Relaxed surfaces of ZrMg2Te4 (Cmmm)

Miller indices refer to the conventional cell with roughly a = 8.4 Å, b = 11.7 Å, c = 4.1 Å. A slab's termination, or an adsorbate's site, needn't be the most stable one. Unless it was free, the lattice is the bulk crystal's, which may come from another functional.

A (010) slab (12 Mg, 24 Te and 6 Zr atoms), relaxed in r2SCAN+rVV10 with the first 20 atoms held:
42
Lattice="4.1077 0 0 0 16.7709 0 0 0 32.7651" pbc="T T F"
Te 2.054 2.107 13.422
Zr 0 4.193 13.422
Te 2.054 6.278 13.422
Te 2.054 10.492 13.422
Zr 0 12.578 13.422
Te 2.054 14.664 13.422
Te 0 0 16.405
Mg 2.054 2.096 16.383
Te 0 4.193 16.36
Mg 2.054 6.289 16.383
Te 0 8.385 16.405
Mg 2.054 10.482 16.383
Te 0 12.578 16.36
Mg 2.054 14.675 16.383
Zr 0 0 19.343
Te 2.054 2.086 19.343
Te 2.054 6.3 19.343
Zr 0 8.385 19.343
Te 2.054 10.471 19.343
Te 2.054 14.685 19.343
Te 2.054 6.419 7.483
Te 2.054 10.36 7.482
Zr 0 8.389 8.017
Te 0 0 9.789
Mg 2.054 6.16 10.362
Mg 2.054 10.609 10.361
Te 0 4.071 10.475
Te 0 12.7 10.477
Mg 2.054 1.815 10.607
Mg 2.054 14.958 10.606
Te 0 8.387 10.769
Te 0 12.577 21.996
Mg 2.054 2.378 22.158
Mg 2.054 6.006 22.159
Te 0 0.122 22.29
Te 0 8.264 22.288
Mg 2.054 10.354 22.404
Mg 2.054 14.804 22.404
Te 0 4.193 22.976
Zr 0 12.574 24.748
Te 2.054 10.604 25.283
Te 2.054 14.545 25.282

A (311) slab (20 Mg, 40 Te and 10 Zr atoms), relaxed in r2SCAN+rVV10 with the first 24 atoms held:
70
Lattice="10.9607 0 0 2.9666 16.4095 0 0 0 26.3405" pbc="T T F"
Te 9.373 2.407 11.465
Te 10.107 6.533 11.46
Te 10.857 10.612 11.465
Te 11.59 14.738 11.46
Mg 7.02 0.75 12.036
Mg 8.503 8.955 12.036
Te 5.416 3.171 12.612
Te 6.149 7.297 12.608
Te 6.899 11.376 12.612
Te 7.633 15.502 12.608
Zr 3.079 1.5 13.17
Mg 3.82 5.602 13.17
Zr 4.562 9.705 13.17
Mg 5.304 13.807 13.17
Te 1.491 3.907 13.733
Te 2.225 8.033 13.729
Te 2.975 12.112 13.733
Te 3.708 16.238 13.729
Mg 10.099 2.25 14.304
Mg 11.582 10.455 14.304
Te 7.745 0.592 14.876
Te 8.495 4.671 14.88
Te 9.228 8.797 14.876
Te 9.978 12.876 14.88
Te 12.181 12.513 7.84
Te 10.495 4.295 7.92
Te 10.165 0.244 8.027
Mg 3.257 14.204 8.02
Te 11.473 8.522 8.1
Te 6.76 5.563 8.32
Te 8.488 13.505 8.442
Zr 9.36 6.751 8.808
Zr 10.866 14.993 8.825
Mg 9.816 10.936 8.875
Mg 8.095 3.284 9.026
Te 6.342 0.976 9.059
Te 7.68 9.151 9.159
Mg 5.463 7.442 9.88
Mg 7.177 15.577 9.851
Te 2.389 1.628 10.281
Te 3.055 5.798 10.347
Te 3.819 9.923 10.326
Te 4.627 14.001 10.326
Mg 11.659 4.156 10.495
Mg 13.071 12.262 10.687
Zr 1.553 8.168 10.775
Zr 0.067 0.106 10.906
Zr 7.574 11.099 15.434
Zr 6.088 3.036 15.566
Mg 8.497 15.352 15.653
Mg 6.942 7.048 15.846
Te 3.822 1.281 16.015
Te 4.586 5.407 15.994
Te 5.98 13.613 16.015
Te 5.252 9.576 16.06
Mg 2.177 3.762 16.461
Mg 3.431 12.037 16.489
Te 10.921 2.053 17.181
Mg 10.507 7.921 17.315
Te 12.259 10.229 17.281
Mg 8.786 0.268 17.465
Zr 9.242 4.453 17.533
Zr 10.702 12.621 17.515
Te 13.08 14.109 17.899
Te 11.842 5.641 18.021
Te 7.129 2.683 18.241
Te 8.437 10.961 18.314
Mg 7.35 13.41 18.32
Te 8.106 6.91 18.42
Te 9.387 15.101 18.501

A (201) slab (8 Mg, 16 Te and 4 Zr atoms), relaxed in r2SCAN+rVV10 with the first 14 atoms held:
28
Lattice="8.3378 0 0 -0.0737 8.3374 0 0 0 23.8175" pbc="T T F"
Zr 2.024 2.042 10.442
Mg 6.193 2.042 10.442
Te 4.084 4.121 10.434
Te 8.275 4.11 10.442
Mg 1.987 6.21 10.442
Te 4.037 8.311 10.442
Te 8.227 8.3 10.449
Zr 0 0 13.376
Mg 4.169 0 13.376
Te 2.061 2.079 13.368
Te 6.251 2.068 13.376
Mg -0.037 4.169 13.376
Te 2.013 6.269 13.376
Te 6.203 6.258 13.383
Te 5.921 5.973 6.738
Te 6.123 2.07 7.435
Te 2.016 6.141 7.435
Te 2.014 2.032 7.506
Mg 8.067 4.33 7.615
Mg 4.258 8.104 7.615
Zr 4.033 4.069 7.687
Zr 6.255 6.31 16.131
Mg 6.029 2.275 16.202
Mg 2.221 6.049 16.202
Te 0.009 0.009 16.311
Te 8.272 4.238 16.383
Te 4.165 8.309 16.383
Te 4.367 4.406 17.079

A (111) slab (16 Mg, 32 Te and 8 Zr atoms), relaxed in r2SCAN+rVV10 with the first 26 atoms held:
56
Lattice="8.3378 0 0 4.143 13.8919 0 0 0 29.0878" pbc="T T F"
Te 4.18 5.065 11.898
Te 8.327 5.071 11.909
Te 6.23 12.017 11.909
Te 10.42 12.011 11.898
Zr 0 0 12.783
Mg 4.169 0 12.783
Mg 2.071 6.946 12.783
Zr 6.24 6.946 12.783
Te 2.061 1.881 13.668
Te 6.251 1.875 13.657
Te 4.154 8.821 13.657
Te 8.301 8.827 13.668
Mg 8.301 3.779 14.544
Mg 6.203 10.724 14.544
Te 2.013 5.682 15.431
Te 6.203 5.676 15.42
Te 4.106 12.622 15.42
Te 8.253 12.628 15.431
Zr 2.024 0.611 16.305
Mg 6.193 0.611 16.305
Mg 4.095 7.557 16.305
Zr 8.264 7.557 16.305
Te 4.084 2.492 17.19
Te 8.275 2.486 17.179
Te 6.177 9.432 17.179
Te 10.325 9.438 17.19
Te 8.424 12.199 7.726
Te 2.239 4.965 7.898
Te 6.341 4.512 8.175
Te 4.068 11.631 8.229
Mg 10.051 10.208 8.432
Mg 8.432 6.074 9.239
Zr 4.31 6.05 9.291
Mg 6.323 13.175 9.331
Zr 10.401 13.418 9.514
Te 4.176 1.335 10.143
Te 8.418 1.299 10.104
Te 6.296 8.15 10.065
Te 10.587 8.177 10.091
Mg 6.264 3.26 10.752
Mg 4.306 10.112 10.785
Mg 1.86 4.391 18.302
Mg 8.241 11.243 18.336
Te 10.328 13.168 18.945
Te 3.917 6.326 18.997
Te 8.209 6.353 19.023
Te 6.086 13.204 18.984
Zr 4.103 1.085 19.574
Mg 8.182 1.328 19.756
Mg 6.073 8.429 19.849
Zr 10.195 8.453 19.797
Mg 4.453 4.295 20.656
Te 2.098 2.872 20.859
Te 8.164 9.991 20.913
Te 3.928 9.538 21.19
Te 6.08 2.304 21.362

A (010) slab (6 Mg, 12 Te and 3 Zr atoms), relaxed in r2SCAN+rVV10 with the first 7 atoms held:
21
Lattice="4.1077 0 0 0 8.3854 0 0 0 29.827" pbc="T T F"
Mg 2.054 2.096 13.444
Te 0 4.193 13.422
Mg 2.054 6.289 13.444
Te 0 0 13.467
Zr 0 0 16.405
Te 2.054 2.086 16.405
Te 2.054 6.3 16.405
Te 0 0 6.906
Te 0 4.193 7.501
Mg 2.054 1.844 7.714
Mg 2.054 6.541 7.714
Zr 0 4.193 10.398
Te 2.054 2.104 10.524
Te 2.054 6.282 10.524
Te 0 4.193 19.085
Te 0 0 19.352
Mg 2.054 2.048 19.485
Mg 2.054 6.338 19.485
Zr 0 4.193 21.856
Te 2.054 2.223 22.385
Te 2.054 6.163 22.385

A (110) slab (8 Mg, 16 Te and 4 Zr atoms), relaxed in r2SCAN+rVV10 with the first 10 atoms held:
28
Lattice="7.2557 0 0 0 8.2153 0 0 0 28.6874" pbc="T T F"
Te 2.398 0 12.62
Te 6.051 2.054 12.624
Te 2.398 4.108 12.62
Te 6.051 6.161 12.624
Mg 1.205 2.054 14.344
Mg 1.205 6.161 14.344
Te 0.012 0 16.068
Te 3.615 2.054 16.063
Te 0.012 4.108 16.068
Te 3.615 6.161 16.063
Mg 6.026 2.054 8.298
Te 1.283 2.054 9.189
Te 4.815 4.211 9.218
Te 1.189 6.161 9.226
Te 4.815 8.112 9.218
Mg 3.742 2.054 10.905
Zr 7.252 4.169 10.915
Zr 7.252 8.154 10.915
Mg 3.505 6.161 10.951
Mg 6.161 2.054 17.737
Zr 2.414 0.061 17.773
Zr 2.414 4.046 17.773
Mg 5.924 6.161 17.782
Te 4.851 0.103 19.47
Te 1.221 2.054 19.461
Te 4.851 4.005 19.47
Te 1.127 6.161 19.498
Mg 3.64 6.161 20.39

A (100) slab (8 Mg, 16 Te and 4 Zr atoms), relaxed in r2SCAN+rVV10 with the first 16 atoms held:
28
Lattice="4.1077 0 0 0 11.8434 0 0 0 31.7709" pbc="T T F"
Mg 2.054 2.961 11.693
Te 2.054 5.922 11.703
Mg 2.054 8.883 11.693
Te 0 2.984 13.789
Zr 0 5.922 13.789
Te 0 8.86 13.789
Te 2.054 0 15.896
Mg 2.054 2.961 15.885
Te 2.054 5.922 15.875
Mg 2.054 8.883 15.885
Zr 0 0 17.982
Te 0 2.938 17.982
Te 0 8.905 17.982
Te 2.054 0 20.067
Mg 2.054 2.961 20.078
Mg 2.054 8.883 20.078
Te 2.054 11.425 7.302
Mg 2.054 1.968 8.538
Zr 0 11.119 9.366
Te 0 3.39 9.514
Te 0 8.47 9.608
Te 2.054 0.031 11.339
Te 2.054 5.953 20.432
Te 0 2.548 22.162
Te 0 9.311 22.257
Zr 0 5.197 22.405
Mg 2.054 7.89 23.233
Te 2.054 5.504 24.469

A (311) slab (10 Mg, 20 Te and 5 Zr atoms), relaxed in r2SCAN+rVV10 with the first 14 atoms held:
35
Lattice="8.3378 0 0 -1.9499 10.7858 0 0 0 25.7691" pbc="T T F"
Zr 0 0 10.902
Mg 4.169 0 10.902
Te 0.111 8.783 11.46
Te 4.301 8.796 11.465
Mg 6.351 6.774 12.036
Te 0.063 4.753 12.608
Te 4.253 4.765 12.612
Mg 2.145 2.763 13.17
Zr 6.314 2.763 13.17
Te 0.037 0.76 13.729
Te 4.227 0.773 13.733
Mg 4.327 9.537 14.304
Te 2.23 7.528 14.88
Te 6.377 7.516 14.876
Te 2.305 9.513 8.001
Te 6.346 9.902 7.964
Mg 2.261 0.506 8.065
Te 1.539 5.65 8.276
Zr -0.076 7.973 8.82
Te 6.151 6.035 9.049
Mg 3.592 7.105 9.355
Mg -0.177 4.148 9.929
Te 6.31 1.925 10.232
Te 2.097 2.036 10.266
Zr 4.277 5.502 15.634
Te 2.192 3.541 15.919
Te 6.394 3.5 15.972
Mg 0.17 5.639 15.99
Mg 4.293 1.5 16.547
Te 4.401 10.313 17.192
Mg -1.497 8.848 17.385
Zr 2.287 8.289 17.545
Te 0.622 10.607 17.877
Te 4.284 6.396 18.25
Te 0.078 6.785 18.533

A (151) slab (12 Mg, 24 Te and 6 Zr atoms), relaxed in r2SCAN+rVV10 with the first 18 atoms held:
42
Lattice="9.3375 0 0 0.1512 10.9596 0 0 0 28.4563" pbc="T T F"
Zr 7.53 3.104 11.987
Mg 2.937 8.584 11.987
Te 4.754 3.884 12.488
Te 0.151 9.372 12.466
Mg 6.703 10.136 12.984
Te 8.5 5.428 13.479
Te 3.916 10.9 13.501
Mg 0.979 0.728 13.98
Zr 5.723 6.208 13.98
Te 7.53 1.517 14.459
Te 2.947 6.988 14.481
Mg 4.744 2.28 14.977
Te 1.958 3.044 15.494
Te 6.693 8.532 15.473
Mg 8.51 3.832 15.973
Zr 3.916 9.312 15.973
Te 5.723 4.621 16.453
Te 1.14 10.092 16.474
Te 4.133 7.282 6.974
Te 8.756 8.862 8.32
Zr 2.129 8.116 8.576
Mg 4.951 6.132 9.358
Te 7.344 4.674 9.509
Te 2.975 10.5 9.678
Zr 9.318 0.01 10.241
Te 6.617 0.801 10.486
Te 2.107 6.206 10.581
Mg 8.565 6.948 10.585
Te 0.959 2.39 11.502
Te 5.783 7.839 11.58
Mg 2.709 5.479 16.769
Te 4.707 0.783 17.551
Zr 1.88 1.307 17.874
Mg 6.949 7.103 17.884
Te 0.222 6.096 18.045
Te 4.016 7.48 18.365
Te 8.871 2.603 18.712
Mg 1.417 8.41 18.849
Mg 8.524 0.03 19.406
Mg 4.694 9.88 19.619
Te 7.221 8.899 20.197
Te 2.066 10.685 20.451

A (021) slab (8 Mg, 16 Te and 4 Zr atoms), relaxed in r2SCAN+rVV10 with the first 10 atoms held:
28
Lattice="8.3378 0 0 -4.1211 7.2481 0 0 0 28.5006" pbc="T T F"
Mg 2.145 1.177 12.563
Zr 6.314 1.177 12.563
Mg 4.254 4.801 12.563
Te -4.058 7.211 14.237
Te -1.987 3.569 14.25
Te 2.204 3.569 14.263
Te 0.132 7.211 14.25
Mg 0.122 2.355 15.938
Zr 4.29 2.355 15.938
Mg 2.23 5.979 15.938
Te 2.104 0.714 7.379
Te 6.358 1.635 7.45
Mg 4.296 0.387 9.017
Zr 0.035 0.593 9.145
Mg 6.284 3.533 9.456
Te -2.216 6.038 10.709
Te 2.233 6.243 10.658
Te 4.164 2.445 10.977
Te 0.141 2.662 11.052
Te 2.126 0.87 17.448
Te 6.44 1.087 17.523
Te 4.25 4.537 17.843
Te 0.362 4.742 17.791
Mg 0.2 7.247 19.045
Zr 2.232 2.939 19.356
Mg 6.309 3.145 19.483
Te 4.247 1.896 21.051
Te 0.163 2.818 21.121

A (221) slab (8 Mg, 16 Te and 4 Zr atoms), relaxed in r2SCAN+rVV10 with the first 14 atoms held:
28
Lattice="7.2557 0 0 2.4102 10.6924 0 0 0 24.2187" pbc="T T F"
Te 2.398 1.087 10.149
Mg 1.205 3.768 10.139
Te 7.268 6.45 10.129
Mg 6.038 9.114 10.139
Te 3.615 8.025 11.447
Zr 0 0 11.454
Te 6.051 2.668 11.461
Mg 3.628 1.578 12.768
Te 2.398 4.243 12.778
Mg 8.461 6.924 12.768
Te 7.268 9.606 12.758
Te 1.205 0.489 14.076
Zr 7.256 3.156 14.083
Te 6.051 5.824 14.09
Te 7.38 3.12 7.322
Te 4.605 8.81 7.375
Mg 0.951 0.59 7.776
Te 3.164 4.973 8.432
Zr 2.606 7.638 8.913
Te 8.319 10.133 8.919
Mg 5.692 4.363 8.973
Te 2.739 7.552 15.245
Mg 3.448 4.622 15.34
Te 4.886 2.098 15.407
Mg 7.946 9.936 15.492
Zr 7.711 6.455 16.242
Te 1.133 3.79 16.815
Te 6.444 8.548 17.4

A (151) slab (24 Mg, 48 Te and 12 Zr atoms), relaxed in r2SCAN+rVV10 with the first 30 atoms held:
84
Lattice="10.9607 0 0 -0.2577 18.6732 0 0 0 26.9589" pbc="T T F"
Mg 8.615 4.712 11.486
Mg 8.486 14.049 11.486
Te 3.933 2.85 11.982
Te 9.34 7.509 12.004
Te 3.804 12.187 11.982
Te 9.212 16.845 12.004
Mg 10.219 0.969 12.483
Zr 4.674 5.637 12.483
Mg 10.09 10.306 12.483
Zr 4.545 14.974 12.483
Te 0.008 3.766 12.962
Te 5.416 8.424 12.984
Te -0.121 13.102 12.962
Te 5.287 17.761 12.984
Mg 0.733 6.562 13.479
Mg 0.604 15.899 13.479
Te 1.587 0.022 13.997
Te 7.011 4.7 13.975
Te 1.458 9.358 13.997
Te 6.883 14.036 13.975
Mg 2.337 2.819 14.476
Zr 7.753 7.487 14.476
Mg 2.208 12.155 14.476
Zr 7.624 16.823 14.476
Te 8.623 0.937 14.977
Te 3.087 5.615 14.955
Te 8.495 10.274 14.977
Te 2.958 14.952 14.955
Mg 3.812 8.412 15.473
Mg 3.683 17.748 15.473
Te 8.854 0.183 6.96
Te 8.848 9.602 7.04
Te 4.429 17.881 7.335
Te 4.532 8.963 7.748
Te 2.866 13.11 7.892
Te 3.361 3.722 7.978
Mg 3.046 1.002 8.33
Mg 4 6.507 8.749
Mg 3.872 15.532 8.707
Zr 9.572 1.853 8.903
Te 10.209 4.563 8.855
Mg 6.763 17.892 8.926
Mg 6.996 8.977 8.985
Zr 9.489 11.311 9.007
Te 10.01 14.046 8.951
Mg 3.619 10.902 9.413
Mg 5.545 3.341 9.713
Te 6.431 5.925 9.997
Te 0.941 0.903 10.092
Te 0.86 10.321 10.113
Te 6.266 15.304 10.054
Zr 1.481 13.297 10.382
Zr 1.604 3.885 10.465
Te 7.564 1.615 10.806
Te 2.26 6.589 10.919
Te 7.57 11.051 10.967
Te 2.201 16.004 10.979
Te 10.098 6.457 15.98
Te 4.728 11.409 15.992
Te 10.038 15.872 16.04
Te 4.992 2.172 16.153
Zr 10.695 18.576 16.494
Zr 10.818 9.164 16.576
Te 0.478 12.14 16.846
Te 0.654 2.884 16.867
Te 6.032 7.157 16.904
Te 5.867 16.536 16.962
Mg 7.011 0.446 17.245
Mg 8.679 11.558 17.545
Mg 5.535 4.569 18.032
Te 2.288 8.414 18.008
Zr 2.809 11.15 17.952
Mg 5.302 13.484 17.974
Zr 2.984 1.934 18.056
Te 2.089 17.897 18.104
Mg 8.298 15.954 18.209
Mg 8.426 6.929 18.252
Mg 9.511 2.786 18.629
Te 9.195 0.066 18.981
Te 9.432 9.351 19.067
Te 7.766 13.497 19.211
Te 7.87 4.58 19.624
Te 3.45 12.859 19.919
Te 3.703 3.605 19.999
